Relaxed crystal structures

ScAlGe (I4/mmm), relaxed in r2SCAN:
{"group": "I4/mmm", "cell": {"a": 3.951, "c": 13.722}, "sites": [["Sc", "4e", 0, 0, 0.3391], ["Al", "4c", 0, 0.5, 0], ["Ge", "4e", 0, 0, 0.1393]]}

YGaGe (I41md), relaxed in r2SCAN:
{"group": "I4_1md", "cell": {"a": 4.152, "c": 14.334}, "sites": [["Y", "4a", 0, 0, 0], ["Ga", "4a", 0, 0, 0.4167], ["Ge", "4a", 0, 0, 0.5824]]}

LuAlSi (P-6m2), relaxed in r2SCAN:
{"group": "P-6m2", "cell": {"a": 4.134, "c": 3.804}, "sites": [["Lu", "1a", 0, 0, 0], ["Al", "1d", "1/3", "2/3", 0.5], ["Si", "1f", "2/3", "1/3", 0.5]]}

YAlGe (P-6m2), relaxed in r2SCAN:
{"group": "P-6m2", "cell": {"a": 4.208, "c": 4.047}, "sites": [["Y", "1a", 0, 0, 0], ["Al", "1d", "1/3", "2/3", 0.5], ["Ge", "1f", "2/3", "1/3", 0.5]]}

AcAlSi (I41md), relaxed in r2SCAN:
{"group": "I4_1md", "cell": {"a": 4.512, "c": 14.813}, "sites": [["Ac", "4a", 0, 0, 0], ["Al", "4a", 0, 0, 0.4181], ["Si", "4a", 0, 0, 0.5855]]}
